Relaxed structures: C2/m Ta2Te3(20-1) on Fm-3m Cu(110)

2 cells of Ta2Te3(20-1) on 8 of Cu(110), with [010] along [001]; the film is strained by +1.4% and −1.7% in the plane and +0.0% along its normal. The learned potential PET-MAD placed the film on the substrate, for up to three pairs of terminations. DFT then relaxed up to 6 Å on each side of the interface, with the rest of the substrate held and the rest of the film rigid, and the same atoms of each slab alone.

The interface (80 Cu, 16 Ta and 24 Te atoms), relaxed in r2SCAN+rVV10:
120
Lattice="0 3.5694 0 -20.1915 0 0 0 0 38.4" pbc="T T F"
Cu -18.926 1.783 6.643
Cu -16.402 1.783 6.643
Cu -13.878 1.783 6.643
Cu -11.354 1.783 6.643
Cu -8.83 1.783 6.643
Cu -6.306 1.783 6.643
Cu -3.782 1.783 6.643
Cu -1.258 1.783 6.643
Cu -20.188 3.568 7.778
Cu -17.663 3.568 7.778
Cu -15.14 3.568 7.778
Cu -12.616 3.568 7.778
Cu -10.092 3.568 7.778
Cu -7.568 3.568 7.778
Cu -5.044 3.568 7.778
Cu -2.52 3.568 7.778
Cu -18.925 1.785 9.075
Cu -16.401 1.785 9.075
Cu -13.877 1.785 9.075
Cu -11.353 1.785 9.075
Cu -8.829 1.785 9.075
Cu -6.305 1.785 9.075
Cu -3.781 1.785 9.075
Cu -1.257 1.785 9.075
Cu -17.666 0 10.31
Cu -15.142 0 10.31
Cu -12.618 0 10.31
Cu -10.094 0 10.31
Cu -7.57 0 10.31
Cu -5.047 0 10.31
Cu -2.523 0 10.31
Cu 0.001 0 10.31
Cu -18.93 1.785 11.549
Cu -16.406 1.785 11.549
Cu -13.882 1.785 11.549
Cu -11.358 1.785 11.549
Cu -8.834 1.785 11.549
Cu -6.31 1.785 11.549
Cu -3.786 1.785 11.549
Cu -1.262 1.785 11.549
Cu -7.58 0.003 12.82
Cu -5.054 0.007 12.798
Cu -2.525 0.007 12.801
Cu -0.001 0.003 12.822
Cu -17.678 3.566 12.821
Cu -15.152 3.562 12.796
Cu -12.62 3.562 12.796
Cu -10.094 3.565 12.821
Cu -16.424 1.775 14.043
Cu -13.89 1.762 14.027
Cu -11.355 1.775 14.044
Cu -6.324 1.794 14.043
Cu -3.793 1.807 14.036
Cu -1.263 1.794 14.049
Cu -18.939 1.783 14.072
Cu -8.841 1.785 14.071
Cu -7.59 0.005 15.343
Cu -5.064 0.027 15.28
Cu -2.529 0.028 15.289
Cu -15.163 3.542 15.273
Cu -12.623 3.542 15.273
Cu -17.687 3.562 15.347
Cu -10.099 3.568 15.343
Cu -0.005 3.569 15.343
Cu -13.902 1.762 16.515
Cu -3.806 1.808 16.533
Cu -18.941 1.769 16.618
Cu -16.436 1.754 16.559
Cu -11.352 1.759 16.562
Cu -8.848 1.796 16.617
Cu -6.342 1.812 16.558
Cu -1.257 1.81 16.569
Cu -5.102 0.027 17.705
Cu -2.507 0.046 17.715
Cu -15.19 3.543 17.695
Cu -12.605 3.53 17.684
Cu -0.008 0.027 17.822
Cu -7.582 0.07 17.828
Cu -17.671 3.49 17.837
Cu -10.11 3.536 17.829
Te -13.838 0.92 19.689
Te -3.754 2.52 19.659
Te -7.059 0.765 20.311
Te -0.325 0.795 20.33
Te -17.15 2.694 20.313
Te -10.424 2.663 20.329
Ta -2.874 0.775 21.619
Ta -12.967 2.671 21.638
Ta -15.505 0.881 21.886
Ta -5.409 2.572 21.872
Ta -18.429 0.863 22.189
Ta -8.335 2.593 22.188
Ta -10.791 0.846 22.498
Ta -0.697 2.609 22.494
Te -6.68 0.8 23.741
Te -13.409 0.886 23.733
Te -3.312 2.558 23.717
Te -16.782 2.654 23.75
Te -20.017 0.838 24.474
Te -9.921 2.623 24.474
Te -4.189 0.797 26.907
Te -14.285 2.582 26.907
Te -17.573 0.797 27.622
Te -7.477 2.582 27.622
Te -10.83 0.798 27.718
Te -0.734 2.583 27.718
Ta -13.396 0.795 28.868
Ta -3.3 2.58 28.868
Ta -5.81 0.794 29.151
Ta -15.906 2.579 29.151
Ta -8.71 0.797 29.525
Ta -18.806 2.582 29.525
Ta -1.125 0.795 29.854
Ta -11.221 2.58 29.854
Te -3.705 0.799 31.007
Te -13.8 2.584 31.007
Te -17.144 0.798 31.054
Te -7.048 2.582 31.054
Te -10.298 0.799 31.811
Te -0.203 2.584 31.811

The strained slab of C2/m Ta2Te3(20-1) alone (16 Ta and 24 Te atoms), relaxed in r2SCAN+rVV10:
40
Lattice="0 3.5694 0 -20.1915 0 0 0 0 25.6" pbc="T T F"
Te -13.907 0.832 6.72
Te -3.811 2.617 6.72
Te -7.051 0.833 7.463
Te -0.31 0.834 7.491
Te -17.147 2.618 7.463
Te -10.405 2.619 7.491
Ta -2.94 0.831 8.693
Ta -13.036 2.615 8.693
Ta -15.472 0.833 9.01
Ta -5.376 2.618 9.01
Ta -18.427 0.833 9.341
Ta -8.331 2.618 9.341
Ta -10.783 0.834 9.61
Ta -0.687 2.619 9.61
Te -13.371 0.83 10.814
Te -3.275 2.615 10.814
Te -6.664 0.833 10.883
Te -16.759 2.618 10.883
Te -20.029 0.836 11.582
Te -9.933 2.621 11.582
Te -4.201 0.795 14.014
Te -14.297 2.579 14.014
Te -17.585 0.795 14.729
Te -7.489 2.58 14.729
Te -10.841 0.796 14.825
Te -0.746 2.581 14.825
Ta -13.408 0.793 15.975
Ta -3.312 2.578 15.975
Ta -5.822 0.792 16.258
Ta -15.918 2.577 16.258
Ta -8.722 0.795 16.632
Ta -18.818 2.58 16.632
Ta -1.137 0.793 16.961
Ta -11.232 2.578 16.961
Te -3.717 0.797 18.114
Te -13.812 2.582 18.114
Te -17.155 0.796 18.161
Te -7.06 2.58 18.161
Te -10.31 0.797 18.918
Te -0.214 2.582 18.918
